Relaxed point defects in SiZnNi (F-43m)

Each is one defect in a periodic cell, named by the atoms that it adds and removes. Nearby atoms may have rearranged, and its site needn't be the most stable one. Unless it was free, the lattice is the bulk crystal's, which may come from another functional.

One interstitial H atom (HNi16Si16Zn16), relaxed in r2SCAN with the lattice free:
49
Lattice="-5.1728 5.1728 5.6665 -5.6344 -5.6345 5.6664 5.1728 -5.1729 5.6664" pbc="T T T"
Si -0.013 -0.017 0.306
Ni -1.415 -1.419 1.476
Zn -0.013 -0.017 2.842
Si -0.11 -2.736 2.925
Si -2.732 -0.114 2.925
Ni 1.326 -1.356 4.259
Ni -1.352 1.321 4.259
Zn -0.112 -2.738 5.536
Zn -2.734 -0.116 5.536
Si -0.013 -0.017 5.644
Si -0.244 -5.421 5.75
Si -2.856 -2.861 5.741
Si 2.618 -2.648 5.727
Si -2.644 2.614 5.727
Si -5.417 -0.248 5.75
Ni -1.46 -1.464 7.028
Ni -4.246 -4.25 7.143
Ni 1.171 -4.012 7.091
Ni -4.008 1.166 7.091
Zn -0.013 -0.018 8.132
Zn -0.244 -5.421 8.377
Zn -2.828 -2.833 8.39
Zn 2.515 -2.546 8.407
Zn -5.417 -0.248 8.377
Zn -2.542 2.511 8.407
Si -0.337 -8.119 8.552
Si -2.929 -5.555 8.591
Si -5.551 -2.933 8.591
Si -0.151 -2.723 8.552
Si -8.115 -0.342 8.552
Si -2.719 -0.155 8.552
Ni 1.041 -6.721 9.924
Ni -1.529 -4.122 9.924
Ni -4.117 -1.533 9.924
Ni 1.188 -1.219 9.915
H -0.013 -0.018 9.918
Ni -6.716 1.036 9.924
Ni -1.214 1.183 9.915
Zn -0.351 -8.13 11.228
Zn -2.927 -5.553 11.202
Zn -5.549 -2.931 11.202
Zn -0.136 -2.712 11.228
Zn -8.126 -0.356 11.228
Zn -2.708 -0.141 11.228
Si -2.805 -2.809 11.408
Ni -4.201 -4.206 12.695
Ni -1.653 -6.836 12.758
Ni -6.832 -1.657 12.758
Zn -2.833 -2.837 14.057
